Relaxed surfaces of Ta5Nb4Ni28 (C2/m)

Miller indices refer to the conventional cell with roughly a = 8.2 Å, b = 3.6 Å, c = 29.9 Å, beta = 89.7°. A slab's termination, or an adsorbate's site, needn't be the most stable one. Unless it was free, the lattice is the bulk crystal's, which may come from another functional.

A (001) slab (4 Nb, 28 Ni and 5 Ta atoms), relaxed in r2SCAN:
37
Lattice="3.5968 0 0 -1.7984 4.1186 0 0 0 44.0728" pbc="T T F"
Ni 0 2.939 7.539
Ni 0 0.398 8.344
Ta 1.798 2.027 9
Ni 0 3.695 9.904
Ni 0 1.232 10.684
Ni 1.798 2.883 11.474
Nb 1.798 0.435 12.3
Ni 0 2.099 13.114
Ni 1.798 3.755 13.925
Ni 1.798 1.305 14.744
Nb 0 2.97 15.546
Ni 0 0.517 16.367
Ni 1.798 2.184 17.175
Ni 0 3.851 17.987
Ta 0 1.396 18.795
Ni 1.798 3.062 19.606
Ni 1.798 0.611 20.417
Ni 0 2.276 21.226
Ta 1.798 3.942 22.036
Ni 1.798 1.489 22.847
Ni 0 3.154 23.656
Ni 0 0.703 24.467
Ta 1.798 2.369 25.278
Ni 0 4.033 26.086
Ni 0 1.581 26.898
Ni 1.798 3.248 27.706
Nb 1.798 0.795 28.527
Ni 0 2.46 29.329
Ni 0 0.01 30.148
Ni 1.798 1.667 30.958
Nb 0 3.33 31.773
Ni 0 0.882 32.599
Ni 1.798 2.533 33.389
Ni 1.798 0.07 34.168
Ta 0 1.738 35.073
Ni 1.798 3.367 35.729
Ni 1.798 0.826 36.534

A (20-3) slab (12 Nb, 84 Ni and 15 Ta atoms), relaxed in r2SCAN:
111
Lattice="3.5968 0 0 -1.7984 32.4603 0 0 0 26.1988" pbc="T T F"
Ni 1.798 3.095 7.697
Ni 0 4.936 7.7
Ni 1.798 6.737 7.748
Ni 0 8.571 7.799
Ni 1.798 10.419 7.862
Ni 0 12.265 7.943
Ni 1.798 14.126 8.047
Ni 0 15.976 8.174
Ni 1.798 17.821 8.3
Ni 0 19.64 8.447
Ta 1.798 21.421 8.572
Nb 1.798 24.941 8.73
Ni 0 23.161 8.825
Nb 1.798 28.455 8.962
Ni 0 26.692 9.073
Ta 1.798 31.95 9.167
Ni 1.798 1.217 9.33
Ni 0 30.198 9.27
Ta 0 3.036 9.357
Ni 1.798 4.867 9.362
Ni 1.798 8.522 9.444
Ta 0 6.699 9.478
Nb 0 10.349 9.578
Ni 1.798 12.183 9.584
Nb 0 14.011 9.753
Ni 1.798 15.848 9.819
Ta 0 17.67 10.039
Ni 1.798 19.503 10.203
Ni 0 21.226 10.354
Ni 1.798 23.055 10.502
Ni 0 24.802 10.649
Ni 1.798 26.567 10.772
Ni 0 28.345 10.892
Ni 1.798 30.12 10.972
Ni 0 1.178 11.128
Ni 0 31.897 11.055
Ni 1.798 3.004 11.216
Ni 0 4.807 11.255
Ni 1.798 6.631 11.314
Ni 0 8.449 11.366
Ni 1.798 10.26 11.431
Ni 0 12.077 11.506
Ni 1.798 13.884 11.609
Ni 0 15.687 11.723
Ni 1.798 17.481 11.875
Ni 0 19.304 12.025
Ni 1.798 21.062 12.151
Ta 0 22.831 12.37
Ni 1.798 24.65 12.526
Nb 0 26.44 12.64
Ni 1.798 28.234 12.75
Nb 0 30.021 12.861
Ni 1.798 31.814 12.936
Ta 1.798 1.154 13.004
Ni 0 2.955 13.05
Ta 1.798 4.77 13.099
Ni 0 6.585 13.149
Ta 1.798 8.386 13.194
Ni 0 10.187 13.263
Nb 1.798 11.98 13.338
Ni 0 13.767 13.448
Nb 1.798 15.561 13.559
Ni 0 17.351 13.673
Ta 1.798 19.17 13.829
Ni 0 20.939 14.048
Ni 1.798 22.697 14.174
Ni 0 24.52 14.323
Ni 1.798 26.314 14.476
Ni 0 28.117 14.59
Ni 1.798 29.924 14.693
Ni 0 1.091 14.833
Ni 0 31.74 14.768
Ni 1.798 2.909 14.884
Ni 0 4.734 14.944
Ni 1.798 6.537 14.983
Ni 0 8.363 15.071
Ni 1.798 10.104 15.144
Ni 0 11.88 15.227
Ni 1.798 13.656 15.307
Ni 0 15.434 15.427
Ni 1.798 17.199 15.55
Ni 0 18.946 15.697
Ni 1.798 20.775 15.845
Ni 0 22.498 15.995
Ta 1.798 24.33 16.16
Ni 0 26.153 16.38
Nb 1.798 27.99 16.446
Ni 0 29.818 16.614
Nb 1.798 31.652 16.621
Ta 0 2.842 16.72
Ni 1.798 1.019 16.755
Ni 1.798 4.673 16.837
Ta 0 6.505 16.842
Ni 1.798 8.323 16.869
Ni 1.798 11.803 16.929
Ta 0 10.051 17.032
Ni 1.798 15.309 17.126
Nb 0 13.546 17.237
Ni 1.798 18.84 17.374
Nb 0 17.059 17.469
Ta 0 20.58 17.627
Ni 1.798 22.361 17.752
Ni 0 24.18 17.899
Ni 1.798 26.025 18.025
Ni 0 27.875 18.152
Ni 1.798 29.736 18.255
Ni 0 31.582 18.337
Ni 0 0.97 18.4
Ni 1.798 2.803 18.45
Ni 0 4.605 18.498
Ni 1.798 6.446 18.502

A (10-1) slab (12 Nb, 84 Ni and 15 Ta atoms), relaxed in r2SCAN with the first 44 atoms held:
111
Lattice="3.5968 0 0 0 31.1031 0 0 0 27.8605" pbc="T T F"
Ni 1.798 24.462 11.641
Ni 0 4.328 11.734
Ta 1.798 15.345 11.85
Nb 0 26.233 11.962
Ni 1.798 6.1 12.053
Ni 0 17.089 12.205
Ni 1.798 28.013 12.282
Ni 0 7.875 12.375
Ni 1.798 18.804 12.48
Ta 0 29.786 12.602
Ni 1.798 9.656 12.693
Ni 0 20.592 12.802
Ni 1.798 0.455 12.919
Ni 0 11.438 13.014
Ni 1.798 22.352 13.14
Ta 0 2.228 13.239
Ni 1.798 13.207 13.337
Ni 0 24.122 13.463
Ni 1.798 4.001 13.558
Ni 0 14.968 13.676
Ni 1.798 25.904 13.784
Ta 0 5.774 13.875
Ni 1.798 16.756 13.997
Ni 0 27.685 14.102
Ni 1.798 7.547 14.195
Ni 0 18.471 14.272
Ni 1.798 29.459 14.424
Nb 0 9.327 14.515
Ta 1.798 20.215 14.627
Ni 0 0.128 14.743
Ni 1.798 11.098 14.837
Ni 0 22.014 14.981
Ni 1.798 1.899 15.062
Nb 0 12.884 15.16
Nb 1.798 23.79 15.282
Ni 0 3.672 15.38
Ni 1.798 14.66 15.461
Ni 0 25.576 15.606
Ni 1.798 5.443 15.699
Ta 0 16.459 15.815
Nb 1.798 27.347 15.927
Ni 0 7.214 16.018
Ni 1.798 18.203 16.17
Ni 0 29.127 16.247
Ni 0 1.332 7.633
Ni 1.798 3.154 7.903
Ni 0 23.419 7.882
Nb 1.798 25.18 8.044
Ni 0 4.918 8.211
Ni 1.798 6.714 8.521
Ni 0 26.901 8.465
Ta 1.798 28.653 8.573
Ni 0 8.51 8.839
Ni 1.798 19.573 8.991
Ni 0 30.346 8.982
Ni 1.798 10.297 9.159
Ta 1.798 1.039 9.269
Ni 0 21.32 9.261
Ni 0 2.846 9.54
Ni 0 12.093 9.484
Ni 1.798 23.042 9.507
Ni 1.798 13.876 9.807
Ni 0 24.826 9.844
Ta 1.798 4.635 9.925
Ni 0 15.649 10.118
Ni 1.798 26.61 10.144
Ni 0 6.433 10.15
Ni 1.798 17.397 10.344
Ni 0 28.355 10.449
Nb 1.798 8.205 10.546
Ta 0 19.09 10.646
Ni 0 10.003 10.792
Ni 1.798 30.064 10.756
Ni 1.798 20.924 10.974
Ni 0 0.758 11.107
Nb 1.798 11.776 11.185
Nb 0 22.681 11.314
Ni 1.798 2.529 11.412
Ni 0 13.569 11.455
Ni 1.798 8.99 16.352
Ni 0 19.93 16.453
Ta 1.798 30.896 16.566
Ni 0 10.763 16.666
Ni 1.798 21.696 16.757
Ni 0 1.583 16.947
Ni 1.798 12.536 16.988
Ni 0 23.475 17.113
Ta 1.798 3.392 17.208
Ni 0 14.291 17.31
Ni 0 5.209 17.489
Ni 1.798 25.261 17.467
Ni 1.798 16.025 17.631
Ni 0 27.005 17.742
Ta 1.798 6.917 17.867
Ni 0 17.835 17.948
Ni 1.798 28.77 17.944
Ni 0 8.69 18.013
Ni 1.798 19.546 18.247
Ni 0 30.588 18.256
Nb 1.798 10.422 18.538
Ni 1.798 1.281 18.581
Ta 0 21.349 18.588
Ni 0 12.216 18.65
Ni 0 3.114 18.843
Ni 1.798 23.188 18.899
Nb 0 24.835 19.105
Nb 1.798 13.94 19.183
Ni 0 15.743 19.286
Ta 1.798 17.464 19.698
Ni 0 19.225 19.987
Ni 1.798 21.02 20.23

A (20-1) slab (12 Nb, 84 Ni and 15 Ta atoms), relaxed in r2SCAN:
111
Lattice="3.5968 0 0 -1.7984 30.25 0 0 0 27.0014" pbc="T T F"
Ni 1.798 12.059 7.636
Nb 1.798 6.353 7.737
Ni 1.798 0.498 7.827
Ni 0 25.154 7.965
Ni 0 13.665 8.15
Ni 0 19.375 8.063
Ni 0 2.31 8.308
Ni 0 7.909 8.276
Ta 1.798 26.849 8.391
Nb 1.798 9.694 8.558
Ni 1.798 15.345 8.646
Ni 1.798 21.036 8.562
Ni 1.798 4.016 8.774
Ni 0 28.503 8.892
Ni 0 22.854 9.035
Ni 0 11.354 9.123
Ta 0 17.062 9.14
Ni 0 5.686 9.318
Ta 0 -0.002 9.392
Ni 1.798 24.564 9.518
Ni 1.798 18.749 9.564
Ta 1.798 13.134 9.831
Ni 1.798 1.742 9.923
Ni 1.798 7.436 9.913
Ni 0 26.303 10.101
Nb 0 20.535 10.201
Ni 0 9.163 10.408
Ni 0 14.861 10.374
Ta 0 3.425 10.508
Ni 1.798 27.986 10.637
Ni 1.798 22.302 10.664
Ni 1.798 16.546 10.841
Ni 1.798 10.809 10.924
Ni 1.798 5.155 11.102
Ni 0 29.695 11.197
Nb 0 23.973 11.261
Ni 0 18.267 11.379
Ni 0 12.533 11.55
Ni 0 1.141 11.723
Nb 0 6.855 11.676
Ni 1.798 25.707 11.829
Ni 1.798 19.979 11.96
Ni 1.798 14.292 12.109
Ni 1.798 8.568 12.195
Ni 1.798 2.854 12.279
Ta 0 27.419 12.417
Ni 0 21.696 12.505
Ni 0 15.974 12.586
Nb 0 10.288 12.742
Ni 0 4.568 12.845
Ni 1.798 23.407 13.03
Ni 1.798 29.128 12.956
Ta 1.798 17.663 13.159
Ni 1.798 12.008 13.264
Ni 1.798 6.294 13.42
Ta 1.798 0.585 13.501
Ni 0 25.126 13.581
Ni 0 19.411 13.737
Ta 0 13.757 13.843
Ni 0 2.292 14.046
Ni 0 8.013 13.971
Ni 1.798 26.851 14.157
Nb 1.798 21.132 14.26
Ni 1.798 15.446 14.416
Ni 1.798 9.724 14.496
Ta 1.798 4.001 14.584
Ni 0 28.565 14.722
Ni 0 22.852 14.807
Ni 0 17.128 14.893
Ni 0 11.441 15.042
Ni 0 5.713 15.172
Ni 0 0.029 15.278
Nb 1.798 24.564 15.326
Ni 1.798 18.887 15.452
Ni 1.798 13.152 15.623
Nb 1.798 7.447 15.74
Ni 1.798 1.725 15.805
Ni 0 26.265 15.899
Ni 0 20.61 16.077
Ni 0 14.874 16.16
Ni 0 9.118 16.337
Ni 0 3.434 16.365
Ta 1.798 27.995 16.493
Ni 1.798 16.558 16.627
Ni 1.798 22.257 16.593
Nb 1.798 10.885 16.8
Ni 1.798 5.116 16.901
Ni 0 23.983 17.089
Ni 0 29.678 17.078
Ta 0 18.285 17.17
Ni 0 12.671 17.437
Ni 0 6.856 17.483
Ta 0 1.172 17.61
Ni 1.798 25.734 17.683
Ta 1.798 14.357 17.862
Ni 1.798 20.065 17.878
Ni 1.798 8.566 17.966
Ni 1.798 2.917 18.109
Ni 0 27.403 18.227
Ni 0 10.384 18.44
Ni 0 16.075 18.356
Nb 0 21.725 18.443
Ta 0 4.571 18.611
Ni 1.798 23.51 18.725
Ni 1.798 29.11 18.693
Ni 1.798 12.045 18.939
Ni 1.798 17.755 18.851
Ni 1.798 6.266 19.037
Ni 1.798 0.672 19.174
Nb 0 25.066 19.265
Ni 0 19.36 19.366

A (201) slab (12 Nb, 84 Ni and 15 Ta atoms), relaxed in r2SCAN with the first 41 atoms held:
111
Lattice="3.5968 0 0 1.7984 30.2018 0 0 0 27.0374" pbc="T T F"
Ni 1.798 8.599 11.421
Ni 3.597 15.142 11.361
Ni 3.597 2.041 11.533
Ni 3.597 25.69 11.651
Ni 1.798 19.113 11.769
Ni 3.597 12.613 11.877
Ni 1.798 6.068 11.972
Ni 1.798 29.719 12.088
Ni 3.597 23.16 12.201
Ni 1.798 16.61 12.29
Nb 3.597 10.113 12.421
Ta 1.798 3.546 12.523
Ta 1.798 27.194 12.644
Nb 3.597 20.627 12.746
Ni 1.798 14.13 12.877
Ni 3.597 7.58 12.966
Ni 1.798 1.021 13.078
Ni 1.798 24.672 13.195
Ni 3.597 18.127 13.289
Ni 1.798 11.626 13.398
Ni 3.597 5.05 13.516
Ni 3.597 28.698 13.633
Ni 1.798 22.141 13.746
Ni 3.597 15.597 13.806
Ni 1.798 9.091 13.963
Ni 3.597 2.523 14.07
Ni 3.597 26.176 14.189
Ni 1.798 19.611 14.293
Ta 3.597 13.141 14.432
Nb 1.798 6.56 14.511
Ta 0 0 14.625
Nb 3.597 23.642 14.74
Ta 1.798 17.061 14.818
Ni 3.597 10.59 14.957
Ni 1.798 4.026 15.061
Ni 1.798 27.679 15.18
Ni 3.597 21.111 15.287
Ni 1.798 14.604 15.444
Ni 3.597 8.061 15.504
Ni 1.798 1.504 15.617
Ni 1.798 25.152 15.734
Ni 1.798 2.518 7.65
Ni 1.798 26.147 7.762
Ni 3.597 19.505 7.907
Ni 1.798 13.107 7.968
Ni 3.597 6.616 8.063
Ni 1.798 0.058 8.168
Ni 1.798 23.708 8.29
Ni 3.597 17.099 8.405
Ta 3.597 4.068 8.478
Nb 1.798 10.617 8.455
Ta 3.597 27.683 8.594
Nb 1.798 21.088 8.651
Ni 3.597 14.602 8.841
Ni 1.798 8.101 8.9
Ni 3.597 1.539 9.025
Ni 3.597 25.179 9.143
Ni 3.597 12.1 9.211
Ni 1.798 18.623 9.263
Ni 1.798 5.561 9.351
Ni 1.798 29.216 9.451
Ni 3.597 22.64 9.564
Ni 1.798 16.088 9.68
Ni 3.597 9.621 9.831
Ni 1.798 3.083 10.008
Ni 1.798 26.733 10.123
Ni 3.597 20.171 10.24
Nb 3.597 7.098 10.409
Ta 1.798 13.676 10.357
Ta 1.798 0.532 10.535
Nb 1.798 24.161 10.646
Ta 3.597 17.586 10.739
Ni 1.798 11.123 10.842
Ni 3.597 4.567 10.966
Ni 3.597 28.224 11.077
Ni 1.798 21.652 11.172
Ni 3.597 18.587 15.829
Ni 1.798 12.059 15.97
Ni 3.597 5.523 16.077
Ni 3.597 29.179 16.193
Ni 1.798 22.64 16.314
Ni 3.597 16.086 16.389
Nb 1.798 9.566 16.51
Ta 3.597 3.003 16.617
Ta 3.597 26.649 16.738
Nb 1.798 20.108 16.832
Ni 1.798 7.005 17.035
Ni 3.597 13.568 16.955
Ni 3.597 0.481 17.207
Ni 3.597 24.144 17.33
Ni 1.798 17.637 17.397
Ni 3.597 11.096 17.578
Ni 1.798 4.525 17.681
Ni 1.798 28.21 17.825
Ni 3.597 21.679 17.938
Ni 3.597 8.563 18.011
Ni 1.798 15.149 17.965
Ni 1.798 1.993 18.143
Ni 1.798 25.671 18.251
Ta 1.798 12.621 18.421
Ni 3.597 19.135 18.357
Nb 3.597 6.022 18.582
Ta 3.597 29.683 18.566
Ta 3.597 16.627 18.746
Nb 1.798 23.139 18.71
Ni 1.798 10.05 18.873
Ni 3.597 3.456 18.972
Ni 3.597 27.171 19.09
Ni 1.798 20.603 19.184
Ni 3.597 14.164 19.333
Ni 1.798 7.6 19.38

A (203) slab (12 Nb, 84 Ni and 15 Ta atoms), relaxed in r2SCAN:
111
Lattice="3.5968 0 0 1.7984 32.3255 0 0 0 26.2867" pbc="T T F"
Ni 1.798 19.768 7.741
Ni 1.798 22.222 7.789
Ni 1.798 24.869 7.867
Nb 1.798 27.428 7.939
Ni 3.597 0.271 8.101
Ni 1.798 30.048 8.075
Ni 3.597 2.891 8.184
Ta 3.597 5.443 8.3
Ni 3.597 8.049 8.387
Ni 3.597 10.625 8.442
Ni 3.597 13.266 8.561
Ni 3.597 18.37 8.713
Ta 3.597 15.862 8.768
Ni 3.597 20.95 8.935
Nb 3.597 23.497 8.921
Ni 3.597 26.139 9.031
Ni 3.597 28.693 9.026
Ta 1.798 1.504 9.267
Ni 3.597 31.247 9.253
Ni 1.798 4.148 9.368
Ni 1.798 6.707 9.352
Ni 1.798 9.262 9.572
Nb 1.798 11.871 9.604
Ni 1.798 14.493 9.774
Ni 1.798 17.03 9.956
Ta 1.798 19.566 10.104
Ni 1.798 22.157 10.292
Ni 1.798 24.743 10.351
Ni 1.798 27.327 10.365
Ta 1.798 29.914 10.474
Ni 3.597 0.15 10.595
Ni 3.597 2.748 10.666
Ni 3.597 5.329 10.707
Nb 3.597 7.938 10.794
Ni 3.597 10.495 10.924
Ni 3.597 13.11 11.027
Ni 3.597 15.672 11.176
Ni 3.597 18.21 11.328
Ni 3.597 20.769 11.489
Ni 3.597 23.372 11.562
Nb 3.597 25.931 11.667
Ni 3.597 28.53 11.721
Ni 3.597 31.119 11.809
Ni 1.798 1.379 11.889
Ta 1.798 3.94 11.998
Ni 1.798 6.531 12.048
Ni 1.798 9.131 12.13
Ni 1.798 11.717 12.223
Ta 1.798 14.302 12.422
Ni 1.798 16.855 12.5
Ni 1.798 19.431 12.703
Nb 1.798 21.988 12.813
Ni 1.798 24.583 12.91
Ni 1.798 27.159 12.977
Ta 0 0 13.143
Ni 1.798 29.736 13.056
Ni 3.597 2.589 13.231
Ni 3.597 5.167 13.309
Ni 3.597 7.742 13.376
Nb 3.597 10.338 13.474
Ni 3.597 12.895 13.583
Ni 3.597 15.471 13.787
Ta 3.597 18.023 13.865
Ni 3.597 20.609 14.064
Ni 3.597 23.195 14.157
Ni 3.597 25.795 14.239
Ta 3.597 28.386 14.289
Ni 3.597 30.947 14.398
Ni 1.798 1.206 14.478
Ni 1.798 3.796 14.565
Nb 1.798 6.395 14.62
Ni 1.798 8.954 14.725
Ni 1.798 11.557 14.798
Ni 1.798 14.116 14.958
Ni 1.798 16.654 15.111
Ni 1.798 19.215 15.26
Ni 1.798 21.831 15.362
Nb 1.798 24.388 15.493
Ni 1.798 26.997 15.58
Ni 1.798 29.578 15.62
Ni 1.798 32.175 15.691
Ta 3.597 2.411 15.812
Ni 3.597 4.998 15.921
Ni 3.597 7.583 15.936
Ni 3.597 10.168 15.995
Ta 3.597 12.76 16.183
Ni 3.597 15.295 16.331
Ni 3.597 17.832 16.512
Nb 3.597 20.455 16.682
Ni 3.597 23.064 16.715
Ni 3.597 25.618 16.934
Ni 3.597 28.178 16.919
Ni 1.798 1.078 17.033
Ta 3.597 30.821 17.02
Ni 1.798 3.632 17.26
Ni 1.798 6.187 17.255
Nb 1.798 8.828 17.365
Ni 1.798 11.376 17.352
Ta 1.798 16.463 17.519
Ni 1.798 13.955 17.573
Ni 1.798 19.059 17.726
Ni 1.798 21.701 17.845
Ni 1.798 24.276 17.899
Ta 1.798 26.882 17.987
Ni 1.798 29.435 18.103
Ni 3.597 2.277 18.212
Ni 1.798 32.055 18.186
Nb 3.597 4.897 18.348
Ni 3.597 7.457 18.419
Ni 3.597 10.104 18.498
Ni 3.597 12.557 18.546

A (101) slab (12 Nb, 84 Ni and 15 Ta atoms), relaxed in r2SCAN with the first 41 atoms held:
111
Lattice="3.5968 0 0 0 31.0094 0 0 0 26.7103" pbc="T T F"
Ni 1.798 21.91 11.201
Ni 0 5.152 11.306
Ni 1.798 19.323 11.427
Ni 0 2.574 11.523
Ni 1.798 16.772 11.613
Ta 0 0 11.741
Ni 1.798 14.237 11.869
Ni 0 28.435 11.96
Ni 1.798 11.687 12.055
Ni 0 25.858 12.176
Ni 1.798 9.099 12.282
Ni 0 23.277 12.388
Nb 1.798 6.518 12.492
Nb 0 20.694 12.594
Ni 1.798 3.934 12.703
Ni 0 18.145 12.804
Ni 1.798 1.36 12.922
Ni 0 15.57 12.983
Ni 1.798 29.794 13.14
Ta 0 13.052 13.28
Ta 1.798 27.218 13.358
Ni 0 10.455 13.464
Ni 1.798 24.645 13.572
Ni 0 7.875 13.674
Ni 1.798 22.064 13.785
Ni 0 5.294 13.887
Ni 1.798 19.484 13.995
Ta 0 2.721 14.102
Ta 1.798 16.887 14.179
Ni 0 0.145 14.319
Ni 1.798 14.369 14.476
Ni 0 28.579 14.537
Ni 1.798 11.794 14.655
Ni 0 26.005 14.756
Nb 1.798 9.244 14.865
Nb 0 23.421 14.968
Ni 1.798 6.662 15.072
Ni 0 20.84 15.178
Ni 1.798 4.081 15.283
Ni 0 18.252 15.404
Ni 1.798 1.503 15.5
Ni 1.798 3.622 7.719
Ni 0 20.244 7.655
Ni 0 17.787 7.848
Ta 1.798 1.074 7.919
Ni 0 15.295 8.04
Ni 1.798 29.509 8.094
Ni 0 12.689 8.221
Ni 1.798 26.896 8.317
Ni 0 10.153 8.475
Nb 0 7.527 8.609
Nb 1.798 21.712 8.608
Ni 1.798 24.371 8.589
Ni 0 4.991 8.75
Ni 0 2.426 8.847
Ni 1.798 19.186 8.888
Ni 1.798 16.606 9.014
Ni 0 30.9 9.117
Ta 1.798 14.054 9.284
Ta 0 28.258 9.337
Ni 1.798 11.47 9.494
Ni 1.798 8.901 9.552
Ni 0 25.695 9.611
Ni 0 23.11 9.711
Ni 1.798 6.375 9.862
Ta 1.798 3.811 10.121
Ni 0 20.58 10.056
Ta 0 17.949 10.214
Ni 1.798 1.224 10.324
Ni 0 15.427 10.505
Ni 1.798 29.656 10.576
Ni 0 12.837 10.707
Ni 1.798 27.067 10.81
Nb 0 10.308 10.876
Nb 1.798 24.489 10.971
Ni 0 7.733 11.053
Ni 0 15.7 15.612
Ta 1.798 29.935 15.729
Ni 0 13.167 15.822
Ni 1.798 27.374 15.904
Ni 0 10.609 16.005
Ni 1.798 24.784 16.133
Ni 0 8.018 16.294
Ni 1.798 22.211 16.393
Nb 0 5.442 16.47
Nb 1.798 19.619 16.578
Ni 0 2.842 16.657
Ni 1.798 17.084 16.822
Ni 0 0.301 16.993
Ni 1.798 14.548 17.034
Ni 0 28.75 17.1
Ta 1.798 11.988 17.272
Ta 0 26.183 17.377
Ni 1.798 9.34 17.486
Ni 0 23.543 17.597
Ni 1.798 4.245 17.832
Ni 1.798 6.805 17.785
Ni 0 21.011 17.867
Ta 1.798 1.682 18.049
Ta 0 15.892 18.023
Ni 0 18.445 17.957
Ni 1.798 30.082 18.129
Ni 0 13.34 18.329
Ni 1.798 27.547 18.396
Ni 0 10.733 18.486
Ni 1.798 24.941 18.605
Nb 0 8.197 18.723
Nb 1.798 22.357 18.816
Ni 0 5.591 18.88
Ni 1.798 19.794 18.977
Ni 0 3.097 19.074

A (100) slab (12 Nb, 84 Ni and 15 Ta atoms), relaxed in r2SCAN with the first 41 atoms held:
111
Lattice="3.5968 0 0 0 29.944 0 0 0 27.119" pbc="T T F"
Nb 1.798 20.202 11.336
Ni 0 16.16 11.432
Ni 1.798 12.145 11.568
Ni 0 8.106 11.663
Ni 1.798 4.048 11.774
Ta 0 0 11.892
Ni 1.798 25.896 12.009
Ni 0 21.838 12.12
Ni 1.798 17.799 12.215
Nb 1.798 9.742 12.448
Ni 0 13.784 12.352
Ni 0 5.674 12.555
Ni 1.798 1.625 12.669
Ni 0 27.52 12.786
Nb 1.798 23.461 12.9
Ni 0 19.407 13.008
Ni 1.798 15.364 13.072
Ni 0 11.374 13.209
Ni 1.798 7.307 13.333
Ta 0 3.25 13.445
Ni 1.798 29.144 13.563
Ni 0 25.093 13.68
Ni 1.798 21.028 13.788
Ta 0 16.952 13.875
Ta 1.798 13.016 14.027
Ni 0 8.94 14.115
Ni 1.798 4.875 14.223
Ni 0 0.825 14.339
Ta 1.798 26.718 14.458
Ni 0 22.661 14.569
Ni 1.798 18.594 14.693
Ni 0 14.604 14.831
Ni 1.798 10.561 14.895
Nb 0 6.507 15.002
Ni 1.798 2.448 15.116
Ni 0 28.343 15.233
Ni 1.798 24.295 15.348
Nb 0 20.226 15.454
Ni 1.798 16.185 15.551
Ni 0 12.169 15.687
Ni 1.798 8.13 15.782
Ni 0 12.138 7.63
Ni 0 3.902 7.821
Ni 1.798 8.004 7.764
Ta 1.798 29.928 7.95
Ni 0 25.941 8.062
Ni 1.798 21.758 8.224
Ni 0 17.809 8.265
Nb 0 9.68 8.351
Ni 1.798 13.699 8.35
Ni 0 1.518 8.537
Ni 1.798 5.649 8.516
Ni 1.798 27.518 8.674
Nb 0 23.441 8.793
Ni 1.798 11.3 9.014
Ni 0 15.346 9.003
Ni 1.798 19.41 8.991
Ni 0 7.253 9.239
Ta 1.798 3.202 9.306
Ni 0 29.109 9.417
Ni 1.798 25.052 9.485
Ta 1.798 16.909 9.734
Ni 0 20.997 9.696
Ta 0 12.979 9.935
Ni 1.798 8.936 10.007
Ni 0 4.87 10.05
Ni 1.798 0.798 10.214
Ta 0 26.697 10.33
Ni 0 18.591 10.539
Ni 1.798 22.68 10.458
Ni 1.798 14.593 10.715
Ni 0 10.531 10.753
Nb 1.798 6.475 10.879
Ni 0 2.43 11.005
Ni 1.798 28.326 11.132
Ni 0 24.275 11.207
Ni 0 4.064 15.883
Ta 1.798 0.026 16.017
Ni 0 25.912 16.141
Ni 1.798 21.855 16.216
Ni 0 17.82 16.316
Ni 1.798 13.771 16.48
Nb 0 9.757 16.581
Ni 1.798 5.705 16.68
Ni 0 1.621 16.841
Ni 1.798 27.508 16.892
Nb 0 23.48 17.037
Ni 1.798 19.441 17.135
Ni 0 15.379 17.192
Ni 1.798 11.405 17.403
Ni 0 7.341 17.488
Ta 1.798 3.298 17.583
Ni 0 29.181 17.663
Ni 0 21.067 17.94
Ni 1.798 25.137 17.877
Ta 1.798 17.011 17.986
Ta 0 12.995 18.101
Ni 1.798 8.93 18.228
Ni 0 4.984 18.335
Ni 1.798 0.842 18.378
Ta 0 26.741 18.537
Ni 1.798 22.656 18.675
Ni 0 10.523 18.847
Ni 1.798 14.63 18.815
Ni 0 18.698 18.782
Nb 1.798 6.509 18.969
Ni 0 2.594 19.063
Ni 1.798 28.408 19.143
Ni 0 24.265 19.294
Nb 1.798 20.222 19.419
Ni 0 16.278 19.501
